Relaxed structures: P213 PtAl(111) on Fm-3m Rb2PbCl6(111)

1 cell of PtAl(111) on 1 of Rb2PbCl6(111), with [01-1] along [10-1]; the film is strained by +4.1% and +4.1% in the plane and −3.5% along its normal. The learned potential PET-MAD placed the film on the substrate, for up to three pairs of terminations. DFT then relaxed up to 6 Å on each side of the interface, with the rest of the substrate held and the rest of the film rigid, and the same atoms of each slab alone.

The interface (20 Al, 24 Cl, 4 Pb, 20 Pt and 8 Rb atoms), relaxed in r2SCAN+rVV10:
76
Lattice="7.1708 0 0 -3.5854 6.2101 0 0 0 50.4" pbc="T T F"
Cl 1.812 1.059 7.07
Cl 5.348 1.053 7.08
Cl 3.582 4.119 7.067
Rb 0.001 4.142 7.34
Pb 0.003 0.004 8.485
Cl -0.001 2.054 10.006
Rb 3.586 2.073 10.05
Cl -1.809 5.188 10.003
Cl 1.814 5.186 10.004
Rb 0 0 12.957
Cl 3.585 0.002 12.958
Cl 1.794 3.104 12.958
Cl 5.377 3.104 12.958
Pb 3.585 2.07 14.42
Cl 1.794 1.036 15.883
Cl 5.377 1.036 15.883
Rb 0 4.14 15.884
Cl 3.585 4.138 15.883
Cl 0 2.071 18.813
Rb 3.585 2.07 18.811
Cl -1.791 5.174 18.813
Cl 1.791 5.174 18.813
Pb 0 4.14 20.275
Rb 0 0 21.739
Cl -1.791 3.106 21.738
Cl 1.791 3.106 21.738
Cl 0 6.208 21.738
Rb -0.002 4.128 24.339
Cl 1.644 1.335 25.009
Cl 5.17 0.714 25.102
Cl 3.937 4.079 25.062
Pb -3.554 6.194 26.533
Rb 3.541 2.047 27.552
Cl -0.622 2.343 28.772
Cl 1.859 4.568 28.811
Cl -1.307 5.573 28.978
Al 0.019 4.126 30.155
Pt -0.932 1.836 31.282
Pt 2.446 4.894 31.32
Pt 1.653 0.108 31.356
Al 4.131 0.52 31.998
Al 1.642 2.534 32.033
Al 4.629 3.721 32.002
Pt -0.123 4.333 32.734
Al 7.026 0.198 33.055
Pt 2.305 0.855 33.945
Pt 5.267 1.965 33.902
Pt 2.82 3.962 33.922
Al 0.544 2.675 34.724
Al -1.886 4.584 34.71
Al 0.984 5.736 34.709
Pt 7.051 0.187 35.598
Al 3.476 2.262 35.7
Pt -1.252 2.855 36.596
Pt 1.74 4.083 36.595
Pt -0.817 6.057 36.594
Al 5.236 0.426 37.447
Al 1.007 1.653 37.446
Al 4.184 4.708 37.449
Pt 3.476 2.261 38.29
Al -0.11 4.332 38.413
Pt -0.767 1.937 39.299
Pt 2.29 4.959 39.299
Pt -1.856 6.099 39.3
Al 4.154 0.605 40.133
Al 1.697 2.502 40.13
Al 4.57 3.68 40.131
Al 7.06 0.189 40.988
Pt -0.111 4.336 41.115
Pt 2.491 0.801 42.06
Pt 5.233 2.15 42.061
Pt 2.693 3.846 42.057
Al 0.609 2.485 42.761
Al -2.078 4.641 42.757
Al 1.131 5.887 42.762
Pt -0.113 0.196 43.323

The strained slab of P213 PtAl(111) alone (20 Al and 20 Pt atoms), relaxed in r2SCAN+rVV10:
40
Lattice="7.1708 0 0 -3.5854 6.2101 0 0 0 25.92" pbc="T T F"
Al -0.118 4.323 6.621
Pt -0.833 1.939 7.319
Pt 2.301 4.885 7.328
Pt -1.824 6.129 7.326
Al 4.181 0.52 7.968
Al 1.609 2.494 7.973
Al 4.611 3.733 7.966
Al 7.053 0.178 9.022
Pt -0.118 4.321 9.117
Pt 2.331 0.836 9.936
Pt 5.268 1.975 9.93
Pt 2.81 3.941 9.936
Al 0.593 2.588 10.802
Al -1.972 4.569 10.799
Al 1.034 5.804 10.796
Pt 7.056 0.178 11.607
Al 3.473 2.249 11.742
Pt -1.255 2.842 12.638
Pt 1.738 4.07 12.637
Pt -0.82 6.044 12.636
Al 5.234 0.413 13.488
Al 1.004 1.64 13.488
Al 4.181 4.695 13.49
Pt 3.473 2.249 14.332
Al -0.112 4.319 14.454
Pt -0.77 1.924 15.341
Pt 2.287 4.947 15.341
Pt -1.859 6.086 15.341
Al 4.151 0.592 16.175
Al 1.694 2.49 16.172
Al 4.568 3.668 16.173
Al 7.057 0.176 17.03
Pt -0.114 4.323 17.157
Pt 2.489 0.788 18.101
Pt 5.23 2.137 18.102
Pt 2.69 3.833 18.099
Al 0.606 2.473 18.803
Al -2.081 4.628 18.799
Al 1.129 5.874 18.804
Pt 7.055 0.184 19.364

The interface (20 Al, 24 Cl, 4 Pb, 20 Pt and 8 Rb atoms), relaxed in r2SCAN+rVV10:
76
Lattice="7.1708 0 0 -3.5854 6.2101 0 0 0 50.4" pbc="T T F"
Cl 1.812 1.059 7.389
Cl 5.348 1.053 7.399
Cl 3.582 4.119 7.386
Rb 0.001 4.142 7.658
Pb 0.003 0.004 8.803
Cl -0.001 2.054 10.325
Cl -1.809 5.188 10.322
Cl 1.814 5.186 10.323
Rb 3.586 2.073 10.368
Rb 0 0 13.275
Cl 3.585 0.002 13.276
Cl 1.794 3.104 13.276
Cl 5.377 3.104 13.276
Pb 3.585 2.07 14.739
Cl 1.794 1.036 16.202
Cl 5.377 1.036 16.202
Rb 0 4.14 16.203
Cl 3.585 4.138 16.202
Cl 0 2.071 19.131
Rb 3.585 2.07 19.13
Cl -1.791 5.174 19.131
Cl 1.791 5.174 19.131
Pb 0 4.14 20.594
Rb 0 0 22.058
Cl -1.791 3.106 22.056
Cl 1.791 3.106 22.056
Cl 0 6.208 22.056
Rb 0.023 4.139 24.724
Cl 5.508 1.302 25.117
Cl 3.349 4.139 25.181
Cl 1.996 0.785 25.378
Pb 7.104 0.011 26.733
Rb 3.731 2.187 27.711
Cl 0.614 2.829 28.377
Cl -2.074 4.812 29.097
Cl 1.281 5.916 29.4
Al 0.786 3.911 30.33
Pt 0.907 0.491 30.715
Pt -1.463 3.965 31.525
Pt 2.602 2.781 31.646
Pt 5.13 0.884 31.663
Al 2.713 0.207 32.33
Al 3.322 5.186 32.289
Al 0.169 2.109 32.373
Pt 0.868 4.565 33.124
Al 4.504 2.553 33.341
Pt -2.029 4.931 34.222
Pt 6.261 0.708 34.26
Pt 2.053 1.847 34.293
Al 3.813 0.018 35.033
Al 2.674 4.313 35.023
Al -0.212 3.146 35.056
Pt 4.48 2.493 35.911
Al 0.895 0.423 36.034
Pt 1.604 2.837 36.929
Pt -0.956 4.814 36.93
Pt 2.035 6.038 36.928
Al 3.367 1.033 37.783
Al -0.867 2.257 37.781
Al 3.771 4.191 37.781
Pt 0.896 0.424 38.609
Al 0.891 4.562 38.758
Pt 5.13 0.8 39.648
Pt 2.687 2.779 39.648
Pt -1.55 3.901 39.648
Al 2.662 0.169 40.447
Al 0.232 2.082 40.448
Al 3.375 5.231 40.447
Pt 0.896 4.563 41.318
Al 4.48 2.495 41.6
Pt 6.191 0.664 42.398
Pt 2.04 1.931 42.398
Pt -1.959 4.885 42.401
Al 3.752 0.182 42.996
Al -0.317 3.02 43
Al 2.842 4.289 42.995

The strained slab of P213 PtAl(111) alone (20 Al and 20 Pt atoms), relaxed in r2SCAN+rVV10:
40
Lattice="7.1708 0 0 -3.5854 6.2101 0 0 0 25.6" pbc="T T F"
Pt 0.888 0.428 6.691
Al 0.892 4.567 6.785
Pt 5.163 0.68 7.55
Pt 2.559 2.812 7.55
Pt -1.46 4.015 7.552
Al 2.746 0.222 8.242
Al 0.148 2.143 8.245
Al 3.365 5.142 8.248
Al 4.481 2.503 9.233
Pt 0.895 4.565 9.301
Pt 6.237 0.707 10.185
Pt 2.042 1.865 10.188
Pt -2.02 4.926 10.186
Al 3.771 0.083 11.035
Al -0.248 3.091 11.033
Al 2.74 4.323 11.034
Pt 4.477 2.499 11.861
Al 0.892 0.43 11.983
Pt 1.602 2.843 12.879
Pt -0.958 4.821 12.88
Pt 2.032 6.045 12.878
Al 3.365 1.04 13.732
Al -0.87 2.263 13.73
Al 3.768 4.197 13.73
Pt 0.893 0.43 14.558
Al 0.889 4.568 14.707
Pt 5.127 0.806 15.598
Pt 2.685 2.786 15.598
Pt -1.552 3.908 15.598
Al 2.659 0.175 16.397
Al 0.229 2.088 16.397
Al 3.372 5.238 16.397
Pt 0.893 4.57 17.268
Al 4.477 2.501 17.549
Pt 6.188 0.671 18.348
Pt 2.037 1.937 18.348
Pt -1.962 4.892 18.35
Al 3.75 0.189 18.945
Al -0.319 3.026 18.95
Al 2.84 4.295 18.944

The interface (20 Al, 24 Cl, 4 Pb, 20 Pt and 8 Rb atoms), relaxed in r2SCAN+rVV10:
76
Lattice="7.1708 0 0 -3.5854 6.2101 0 0 0 50.4" pbc="T T F"
Cl 1.812 1.059 7.18
Cl 5.348 1.053 7.191
Cl 3.582 4.119 7.177
Rb 0.001 4.142 7.449
Pb 0.003 0.004 8.595
Cl -0.001 2.054 10.116
Cl -1.809 5.188 10.114
Cl 1.814 5.186 10.114
Rb 3.586 2.073 10.16
Rb 0 0 13.067
Cl 3.585 0.002 13.068
Cl 1.794 3.104 13.068
Cl 5.377 3.104 13.068
Pb 3.585 2.07 14.53
Cl 1.794 1.036 15.993
Cl 5.377 1.036 15.993
Rb 0 4.14 15.994
Cl 3.585 4.138 15.993
Cl 0 2.071 18.923
Rb 3.585 2.07 18.921
Cl -1.791 5.174 18.923
Cl 1.791 5.174 18.923
Pb 0 4.14 20.385
Rb 0 0 21.849
Cl -1.791 3.106 21.848
Cl 1.791 3.106 21.848
Cl 0 6.208 21.848
Rb 0.024 4.149 24.518
Cl 5.238 0.793 24.934
Cl 1.698 1.328 24.949
Cl 3.923 4.128 24.943
Pb 0.033 0.015 26.502
Rb 3.626 2.084 27.395
Cl -0.607 2.188 28.698
Cl 2.071 4.581 28.71
Cl -1.346 5.707 28.706
Pt 1.959 0.019 30.961
Pt -0.914 1.674 30.951
Pt 2.678 4.567 30.958
Al 4.336 0.28 31.663
Al 1.694 2.386 31.66
Al 4.855 3.612 31.657
Pt 0.046 4.168 32.532
Al 0.043 0.022 32.653
Pt 2.483 0.616 33.581
Pt 5.482 1.84 33.575
Pt 2.914 3.824 33.578
Al 0.735 2.469 34.401
Al -1.771 4.412 34.399
Al 1.171 5.616 34.399
Pt 0.049 0.026 35.267
Al 3.631 2.096 35.365
Pt -1.095 2.69 36.26
Pt 1.898 3.918 36.259
Pt -0.66 5.892 36.258
Al 5.393 0.261 37.111
Al 1.164 1.488 37.111
Al 4.341 4.543 37.113
Pt 3.633 2.096 37.954
Al 0.047 4.167 38.077
Pt -0.647 1.77 38.974
Pt 2.468 4.763 38.973
Pt -1.683 5.968 38.973
Al 4.332 0.413 39.775
Al 1.82 2.334 39.773
Al 4.741 3.545 39.773
Al 0.046 0.025 40.667
Pt 0.043 4.169 40.717
Pt 2.592 0.493 41.749
Pt 2.754 3.799 41.749
Pt 5.533 2.004 41.752
Al 0.787 2.318 42.436
Al -1.934 4.449 42.437
Al 1.274 5.741 42.437
Pt 0.043 0.029 43.057
Al 3.627 2.1 43.24

The strained slab of P213 PtAl(111) alone (20 Al and 20 Pt atoms), relaxed in r2SCAN+rVV10:
40
Lattice="7.1708 0 0 -3.5854 6.2101 0 0 0 25.6" pbc="T T F"
Pt -0.722 1.527 6.707
Pt 2.709 4.815 6.714
Pt -1.855 6.138 6.709
Al 4.265 0.298 7.209
Al 1.761 2.435 7.216
Al 4.869 3.543 7.207
Pt 0.047 4.161 8.057
Al 0.046 0.024 8.475
Pt 2.539 0.691 9.261
Pt 5.39 1.849 9.258
Pt 2.959 3.734 9.261
Al 0.703 2.504 10.015
Al -1.719 4.422 10.013
Al 1.156 5.563 10.01
Pt 0.047 0.024 10.951
Al 3.634 2.09 11.065
Pt -1.095 2.685 11.927
Pt 1.898 3.913 11.926
Pt -0.66 5.887 11.925
Al 5.394 0.257 12.777
Al 1.164 1.483 12.777
Al 4.341 4.538 12.779
Pt 3.633 2.092 13.621
Al 0.048 4.162 13.743
Pt -0.647 1.765 14.641
Pt 2.469 4.759 14.639
Pt -1.682 5.963 14.64
Al 4.332 0.409 15.442
Al 1.821 2.329 15.439
Al 4.742 3.54 15.44
Al 0.046 0.02 16.334
Pt 0.044 4.164 16.383
Pt 2.593 0.489 17.416
Pt 5.534 1.999 17.419
Pt 2.755 3.795 17.416
Al 0.787 2.313 18.103
Al -1.933 4.444 18.104
Al 1.275 5.737 18.103
Pt 0.043 0.024 18.723
Al 3.627 2.095 18.906
